Relaxed surfaces of TiSc3Ta4C8 (R-3m)

Miller indices refer to the conventional cell with roughly a = 6.3 Å, c = 15.8 Å. A slab's termination, or an adsorbate's site, needn't be the most stable one. Unless it was free, the lattice is the bulk crystal's, which may come from another functional.

A (01-12) slab with O added as an adsorbate (C16OSc6Ta8Ti2), relaxed in r2SCAN with the first 16 atoms held:
33
Lattice="6.3493 0 0 0 6.3852 0 0 0 21.7417" pbc="T T F"
Sc 3.175 0.072 6.201
C 1.556 1.722 6.177
C 4.794 1.722 6.177
C 1.553 4.819 6.254
C 4.796 4.819 6.254
Ti 0 0.067 6.389
Ta 0 3.244 6.36
Ta 3.175 3.247 6.387
C 0 3.316 8.442
Sc 1.587 1.65 8.491
Sc 4.762 1.65 8.491
C 3.175 3.303 8.488
Ta 1.587 4.843 8.491
Ta 4.762 4.843 8.491
C 0 6.383 8.493
C 3.175 6.369 8.54
Ta 0 0.003 10.741
Sc 0 3.252 10.704
Ti 3.175 3.265 10.714
C 1.624 4.836 10.714
C 4.726 4.836 10.714
Ta 3.175 6.372 10.689
C 1.613 1.607 10.773
C 4.737 1.607 10.773
Ta 1.629 1.588 12.822
Ta 4.72 1.588 12.822
C 0 0.155 12.888
C 3.175 0.113 13.009
C 3.175 3.133 12.956
Sc 1.6 4.804 13.052
Sc 4.75 4.804 13.052
C 0 3.058 13.315
O 0 4.079 14.227

A (01-12) slab with O added as an adsorbate (C16OSc6Ta8Ti2), relaxed in r2SCAN with the first 16 atoms held:
33
Lattice="6.3493 0 0 0 6.3852 0 0 0 21.7417" pbc="T T F"
C 0 3.115 6.16
Sc 1.589 4.809 6.243
Sc 4.761 4.809 6.243
C 0 0.104 6.28
C 3.175 0.115 6.267
C 3.175 3.139 6.274
Ta 1.585 1.639 6.389
Ta 4.764 1.639 6.389
Ta 0 0.036 8.5
Ta 3.175 0.036 8.5
C 1.614 1.602 8.46
C 4.736 1.602 8.46
Sc 0 3.228 8.5
Ti 3.175 3.228 8.5
C 1.614 4.855 8.54
C 4.736 4.855 8.54
C 3.178 0.005 10.711
Sc 1.591 1.631 10.721
Sc 4.754 1.643 10.722
Ta 1.597 4.874 10.746
Ta 4.75 4.882 10.701
C 6.339 0.018 10.761
C 3.174 3.293 10.76
C 6.346 3.31 10.798
Ta 3.212 3.302 12.834
Ta 6.315 3.31 12.843
Ti 6.312 0.071 12.903
C 1.579 4.746 12.916
C 4.8 4.832 13.005
Sc 3.185 0.084 13.077
C 4.821 1.725 13.074
C 1.574 1.787 13.241
O 1.453 0.758 14.138

A (01-12) slab with OH added as an adsorbate (C16HOSc6Ta8Ti2), relaxed in r2SCAN with the first 16 atoms held:
34
Lattice="6.3493 0 0 0 6.3852 0 0 0 21.7417" pbc="T T F"
C 0 3.115 6.16
Sc 1.589 4.809 6.243
Sc 4.761 4.809 6.243
C 0 0.104 6.28
C 3.175 0.115 6.267
C 3.175 3.139 6.274
Ta 1.585 1.639 6.389
Ta 4.764 1.639 6.389
Ta 0 0.036 8.5
Ta 3.175 0.036 8.5
C 1.614 1.602 8.46
C 4.736 1.602 8.46
Sc 0 3.228 8.5
Ti 3.175 3.228 8.5
C 1.614 4.855 8.54
C 4.736 4.855 8.54
C 0 0.011 10.733
Sc 1.612 1.657 10.74
Sc 4.74 1.656 10.737
C 3.174 3.317 10.727
Ta 1.626 4.837 10.748
Ta 4.724 4.838 10.743
C 3.175 6.371 10.709
C 0.001 3.301 10.799
Ti 0 0.064 12.818
Ta 6.347 3.247 12.858
C 4.808 1.718 13.048
C 4.826 4.843 12.953
C 1.515 4.853 12.955
Sc 3.176 0.071 13.055
C 1.544 1.719 13.058
Ta 3.181 3.24 13.154
O 3.185 3.419 15.088
H 2.389 3.362 15.619

A (01-12) slab with OH added as an adsorbate (C16HOSc6Ta8Ti2), relaxed in r2SCAN with the first 16 atoms held:
34
Lattice="6.3493 0 0 0 6.3852 0 0 0 21.7417" pbc="T T F"
Sc 3.175 0.072 6.201
C 1.556 1.722 6.177
C 4.794 1.722 6.177
C 1.553 4.819 6.254
C 4.796 4.819 6.254
Ti 0 0.067 6.389
Ta 0 3.244 6.36
Ta 3.175 3.247 6.387
C 0 3.316 8.442
Sc 1.587 1.65 8.491
Sc 4.762 1.65 8.491
C 3.175 3.303 8.488
Ta 1.587 4.843 8.491
Ta 4.762 4.843 8.491
C 0 6.383 8.493
C 3.175 6.369 8.54
Sc 0 3.256 10.745
Ti 3.175 3.274 10.744
C 1.615 4.849 10.707
C 4.734 4.849 10.707
C 1.592 1.602 10.763
C 4.757 1.602 10.763
Ta 0 6.37 10.774
Ta 3.175 6.365 10.751
Ta 1.579 1.644 12.82
Ta 4.771 1.644 12.821
C 3.175 3.077 12.796
C 0 0.083 12.931
C 3.175 0.212 12.879
C 0 3.118 13.107
Sc 1.663 4.795 13.192
Sc 4.687 4.795 13.192
O 3.175 4.795 14.766
H 3.175 5.637 15.234

A (01-12) slab with OH added as an adsorbate (C16HOSc6Ta8Ti2), relaxed in r2SCAN with the first 16 atoms held:
34
Lattice="6.3493 0 0 0 6.3852 0 0 0 21.7417" pbc="T T F"
Sc 3.175 0.072 6.201
C 1.556 1.722 6.177
C 4.794 1.722 6.177
C 1.553 4.819 6.254
C 4.796 4.819 6.254
Ti 0 0.067 6.389
Ta 0 3.244 6.36
Ta 3.175 3.247 6.387
C 0 3.316 8.442
Sc 1.587 1.65 8.491
Sc 4.762 1.65 8.491
C 3.175 3.303 8.488
Ta 1.587 4.843 8.491
Ta 4.762 4.843 8.491
C 0 6.383 8.493
C 3.175 6.369 8.54
Sc 6.338 3.232 10.743
C 1.612 4.846 10.677
C 4.737 4.853 10.721
Ta 3.2 0.028 10.754
Ta 6.312 0.039 10.759
C 1.62 1.608 10.781
C 4.74 1.587 10.758
Ti 3.204 3.216 10.757
Ta 1.61 1.631 12.835
C 0.013 0.082 12.913
C 3.16 3.141 12.899
C 3.126 0.079 12.951
Sc 1.588 4.803 12.976
Sc 4.756 4.802 13.014
C 0.006 3.105 13.073
Ta 4.813 1.636 13.156
O 4.691 1.516 15.095
H 3.95 1.12 15.555
